Relaxed surfaces of Rh4AsCsGeSi (P4/nmm)

Miller indices refer to the conventional cell with roughly a = 4.0 Å, c = 20.4 Å. A slab's termination, or an adsorbate's site, needn't be the most stable one. Unless it was free, the lattice is the bulk crystal's, which may come from another functional.

A (001) slab with As2Cs2Rh2 beyond the crystal's formula (As4Cs4Ge2Rh10Si2), relaxed in r2SCAN:
22
Lattice="4.0146 0 0 0 4.0146 0 0 0 44.3152" pbc="T T F"
Cs 3.011 3.011 8.472
As 1.004 1.004 10.56
Rh 3.011 1.004 11.931
Rh 1.004 3.011 11.931
As 3.011 3.011 13.293
Cs 1.004 1.004 15.653
Ge 3.011 3.011 18.116
Rh 3.011 1.004 19.418
Rh 1.004 3.011 19.418
Si 1.004 1.004 20.782
Rh 3.011 1.004 22.158
Rh 1.004 3.011 22.158
Si 3.011 3.011 23.534
Rh 3.011 1.004 24.897
Rh 1.004 3.011 24.897
Ge 1.004 1.004 26.199
Cs 3.011 3.011 28.662
As 1.004 1.004 31.022
Rh 3.011 1.004 32.384
Rh 1.004 3.011 32.384
As 3.011 3.011 33.755
Cs 1.004 1.004 35.843

A (001) slab with Cs2Ge2Rh6Si2 beyond the crystal's formula (As2Cs4Ge4Rh14Si4), relaxed in r2SCAN:
28
Lattice="4.0146 0 0 0 4.0146 0 0 0 49.8358" pbc="T T F"
Cs 1.004 1.004 8.434
Ge 3.011 3.011 10.616
Rh 3.011 1.004 11.938
Rh 1.004 3.011 11.938
Si 1.004 1.004 13.303
Rh 3.011 1.004 14.683
Rh 1.004 3.011 14.683
Si 3.011 3.011 16.062
Rh 3.011 1.004 17.425
Rh 1.004 3.011 17.425
Ge 1.004 1.004 18.727
Cs 3.011 3.011 21.182
As 1.004 1.004 23.559
Rh 3.011 1.004 24.918
Rh 1.004 3.011 24.918
As 3.011 3.011 26.277
Cs 1.004 1.004 28.653
Ge 3.011 3.011 31.109
Rh 3.011 1.004 32.411
Rh 1.004 3.011 32.411
Si 1.004 1.004 33.774
Rh 3.011 1.004 35.152
Rh 1.004 3.011 35.152
Si 3.011 3.011 36.532
Rh 3.011 1.004 37.898
Rh 1.004 3.011 37.898
Ge 1.004 1.004 39.22
Cs 3.011 3.011 41.402

A (001) slab with As4Cs2Rh4 beyond the crystal's formula (As8Cs6Ge4Rh20Si4), relaxed in r2SCAN:
42
Lattice="5.6775 0 0 0 5.6775 0 0 0 44.3152" pbc="T T F"
Cs 4.258 0 8.452
As 1.419 0 10.558
As 4.258 2.839 10.558
Rh 0 1.42 11.921
Rh 2.839 1.42 11.921
Rh 0 4.258 11.921
Rh 2.839 4.258 11.921
As 4.258 0 13.278
As 1.419 2.839 13.279
Cs 1.419 0 15.652
Cs 4.258 2.839 15.652
Ge 4.258 0 18.115
Ge 1.419 2.839 18.115
Rh 0 1.419 19.418
Rh 2.839 1.419 19.418
Rh 0 4.258 19.418
Rh 2.839 4.258 19.418
Si 1.419 0 20.782
Si 4.258 2.839 20.782
Rh 0 1.419 22.158
Rh 2.839 1.419 22.158
Rh 0 4.258 22.158
Rh 2.839 4.258 22.158
Si 4.258 0 23.533
Si 1.419 2.839 23.533
Rh 0 1.419 24.897
Rh 2.839 1.419 24.897
Rh 0 4.258 24.897
Rh 2.839 4.258 24.897
Ge 1.419 0 26.2
Ge 4.258 2.839 26.2
Cs 4.258 0 28.664
Cs 1.419 2.839 28.664
As 1.419 0 31.037
As 4.258 2.839 31.037
Rh 0 1.419 32.394
Rh 2.839 1.419 32.394
Rh 0 4.258 32.394
Rh 2.839 4.258 32.394
As 4.258 0 33.757
As 1.419 2.839 33.757
Cs 4.258 2.839 35.863
